Relaxed structures: P63/mmc Sr(0001) on Cm AlGa3N4(010) [wurtzite (11-20)]

7 cells of Sr(0001) on 2 of AlGa3N4(010), with [1-540] along [001]; the film is strained by +4.9% and −3.2% in the plane and −0.4% along its normal. The learned potential PET-MAD placed the film on the substrate, for up to three pairs of terminations. DFT then relaxed up to 6 Å on each side of the interface, with the rest of the substrate held and the rest of the film rigid, and the same atoms of each slab alone.

The interface (Al24Ga72N96Sr28), relaxed in r2SCAN+rVV10:
220
Lattice="-10.9508 0 0 -5.4764 -10.2742 0 0 0 43.2" pbc="T T F"
N -15.55 -9.629 6.554
N -10.075 -9.629 6.554
N -10.048 -4.421 6.597
N -4.573 -4.421 6.597
N -8.239 -1.91 6.61
N -2.764 -1.91 6.61
N -13.671 -7.058 6.663
N -8.196 -7.058 6.663
Ga -9.869 -7.825 6.819
Ga -4.394 -7.825 6.819
Ga -8.414 -5.245 6.804
Ga -2.938 -5.245 6.804
Al -9.859 -2.663 6.838
Al -4.383 -2.663 6.838
Ga -8.394 -0.103 6.807
Ga -2.919 -0.103 6.807
Ga -10.977 -10.272 8.123
Ga -5.502 -10.272 8.123
Ga -10.965 -5.12 8.123
Ga -5.49 -5.12 8.123
Ga -7.282 -2.554 8.134
Ga -1.807 -2.554 8.134
N -12.781 -9.584 8.163
N -7.306 -9.584 8.163
Al -12.762 -7.685 8.155
Al -7.287 -7.685 8.155
N -10.992 -7.071 8.173
N -5.516 -7.071 8.173
N -12.778 -4.493 8.165
N -7.302 -4.493 8.165
N -10.915 -1.951 8.188
N -5.44 -1.951 8.188
N -15.528 -9.641 9.743
N -10.052 -9.641 9.743
N -10.043 -4.46 9.749
N -4.568 -4.46 9.749
Ga -13.69 -10.26 9.78
Ga -8.214 -10.26 9.78
Ga -10.033 -7.693 9.781
Ga -4.557 -7.693 9.781
N -13.644 -7.101 9.762
N -8.168 -7.101 9.762
Ga -8.221 -5.138 9.774
Ga -2.745 -5.138 9.774
Al -10.03 -2.558 9.78
Al -4.554 -2.558 9.78
N -8.238 -1.939 9.756
N -2.763 -1.939 9.756
N -12.769 -9.585 11.337
N -7.293 -9.585 11.337
Al -12.774 -7.687 11.337
Al -7.298 -7.687 11.337
N -10.986 -7.069 11.337
N -5.511 -7.069 11.337
Ga -10.942 -5.117 11.337
Ga -5.466 -5.117 11.337
N -12.775 -4.5 11.337
N -7.3 -4.5 11.337
Ga -7.299 -2.556 11.337
Ga -1.824 -2.556 11.337
N -10.91 -1.962 11.337
N -5.435 -1.962 11.337
Ga -5.476 -0.001 11.337
Ga 0 -0.001 11.337
Ga -13.68 -10.254 12.918
Ga -8.204 -10.254 12.918
N -15.513 -9.637 12.918
N -10.038 -9.637 12.918
Ga -10.037 -7.693 12.918
Ga -4.562 -7.693 12.918
N -13.648 -7.099 12.918
N -8.173 -7.099 12.918
Ga -8.214 -5.138 12.918
Ga -2.738 -5.138 12.918
N -10.03 -4.448 12.918
N -4.555 -4.448 12.918
Al -10.036 -2.55 12.918
Al -4.56 -2.55 12.918
N -8.248 -1.932 12.918
N -2.773 -1.932 12.918
N -12.769 -9.585 14.499
N -7.293 -9.585 14.499
Al -12.774 -7.687 14.499
Al -7.298 -7.687 14.499
N -10.986 -7.069 14.499
N -5.511 -7.069 14.499
Ga -10.942 -5.117 14.499
Ga -5.466 -5.117 14.499
N -12.775 -4.5 14.499
N -7.3 -4.5 14.499
Ga -7.299 -2.556 14.499
Ga -1.824 -2.556 14.499
N -10.91 -1.962 14.499
N -5.435 -1.962 14.499
Ga -5.476 -0.001 14.499
Ga 0 -0.001 14.499
Ga -13.68 -10.254 16.079
Ga -8.204 -10.254 16.079
N -15.513 -9.637 16.079
N -10.038 -9.637 16.079
Ga -10.037 -7.693 16.079
Ga -4.562 -7.693 16.079
N -13.648 -7.099 16.079
N -8.173 -7.099 16.079
Ga -8.214 -5.138 16.079
Ga -2.738 -5.138 16.079
N -10.03 -4.448 16.079
N -4.555 -4.448 16.079
Al -10.036 -2.55 16.079
Al -4.56 -2.55 16.079
N -8.248 -1.932 16.079
N -2.773 -1.932 16.079
N -12.769 -9.585 17.66
N -7.293 -9.585 17.66
Al -12.774 -7.687 17.66
Al -7.298 -7.687 17.66
N -10.986 -7.069 17.66
N -5.511 -7.069 17.66
Ga -10.942 -5.117 17.66
Ga -5.466 -5.117 17.66
N -12.775 -4.5 17.66
N -7.3 -4.5 17.66
Ga -7.299 -2.556 17.66
Ga -1.824 -2.556 17.66
N -10.91 -1.962 17.66
N -5.435 -1.962 17.66
Ga -5.476 -0.001 17.66
Ga 0 -0.001 17.66
Ga -13.681 -10.252 19.249
Ga -8.211 -10.261 19.239
N -15.513 -9.631 19.244
N -10.044 -9.641 19.249
Ga -10.034 -7.701 19.232
Ga -4.561 -7.688 19.231
N -13.658 -7.085 19.207
N -8.177 -7.091 19.226
Ga -8.21 -5.13 19.25
Ga -2.739 -5.12 19.244
N -10.028 -4.456 19.247
N -4.56 -4.453 19.249
Al -10.042 -2.557 19.233
Al -4.558 -2.551 19.241
N -8.254 -1.927 19.231
N -2.769 -1.934 19.243
Al -12.763 -7.686 20.734
N -12.779 -9.585 20.841
N -7.301 -9.596 20.822
Al -7.283 -7.697 20.765
N -10.97 -7.079 20.814
N -5.504 -7.063 20.809
Ga -10.935 -5.125 20.843
N -12.761 -4.49 20.811
N -7.301 -4.491 20.837
Ga -1.827 -2.551 20.84
Ga -7.297 -2.548 20.786
N -10.916 -1.959 20.796
N -5.442 -1.96 20.807
Ga -10.953 -0.006 20.818
Ga -5.463 -5.101 20.857
Ga -5.48 -0.001 20.853
N -13.656 -7.049 22.293
N -15.503 -9.619 22.42
N -10.063 -9.627 22.437
Ga -9.967 -7.701 22.396
Ga -4.541 -7.661 22.385
N -8.13 -7.086 22.362
Ga -2.714 -5.08 22.418
N -10.008 -4.474 22.427
N -4.546 -4.44 22.43
Al -10.069 -2.587 22.375
Al -4.571 -2.532 22.421
N -8.292 -1.913 22.386
N -2.787 -1.94 22.424
Ga -2.776 -0.005 22.415
Ga -13.661 -10.235 22.486
Ga -8.193 -5.136 22.452
Al -12.517 -7.742 23.534
Al -7.048 -7.792 23.68
Ga -7.184 -2.704 23.699
N -7.284 -9.566 23.928
N -10.913 -7.048 23.944
N -10.991 -2.003 23.867
N -5.545 -1.872 23.883
Ga -0.086 -0.136 23.869
N -5.416 -7.08 24.033
N -12.767 -4.558 24.004
N -7.281 -4.53 24.042
N -12.846 -9.438 24.068
Ga -10.906 -5.117 24.083
Ga -1.916 -2.593 24.101
Ga -10.928 -10.196 24.182
Ga -5.259 -5.073 24.182
Sr -14.836 -8.509 25.623
Sr -10.113 -2.549 26.03
Sr -7.82 -10.219 26.168
Sr -2.56 -4.771 26.247
Sr -5.227 -2.215 26.237
Sr -10.746 -7.731 26.262
Sr -7.379 -5.503 26.255
Sr -8.69 -0.998 29.628
Sr -6.447 -8.313 29.688
Sr -9.637 -5.37 29.714
Sr -1.754 -2.444 29.749
Sr -13.471 -6.948 29.824
Sr -10.286 -9.842 29.86
Sr -5.655 -3.999 29.899
Sr -14.753 -8.965 33.283
Sr -10.842 -7.497 33.283
Sr -6.931 -6.029 33.283
Sr -3.02 -4.562 33.283
Sr -10.059 -3.094 33.283
Sr -6.148 -1.626 33.283
Sr -2.237 -0.158 33.283
Sr -10.306 -9.846 36.697
Sr -6.395 -8.379 36.697
Sr -13.434 -6.911 36.697
Sr -9.523 -5.443 36.697
Sr -5.612 -3.975 36.697
Sr -1.701 -2.508 36.697
Sr -8.741 -1.04 36.697

The strained slab of P63/mmc Sr(0001) alone (Sr28), relaxed in r2SCAN+rVV10:
28
Lattice="-10.9508 0 0 -5.4764 -10.2742 0 0 0 24" pbc="T T F"
Sr -10.809 -7.531 6.846
Sr -6.904 -6.066 6.846
Sr -2.995 -4.594 6.848
Sr -10.041 -3.13 6.841
Sr -2.212 -0.193 6.836
Sr -14.726 -9.002 6.857
Sr -6.123 -1.667 6.862
Sr -10.293 -9.877 10.259
Sr -6.381 -8.412 10.258
Sr -13.415 -6.944 10.261
Sr -9.507 -5.471 10.261
Sr -5.593 -4.016 10.268
Sr -1.689 -2.537 10.256
Sr -8.728 -1.076 10.266
Sr -14.683 -8.996 13.751
Sr -10.772 -7.528 13.751
Sr -6.861 -6.06 13.751
Sr -2.95 -4.593 13.751
Sr -9.99 -3.125 13.751
Sr -6.079 -1.657 13.751
Sr -2.167 -0.189 13.751
Sr -10.236 -9.877 17.164
Sr -6.325 -8.41 17.164
Sr -13.365 -6.942 17.164
Sr -9.454 -5.474 17.164
Sr -5.542 -4.006 17.164
Sr -1.631 -2.539 17.164
Sr -8.671 -1.071 17.164
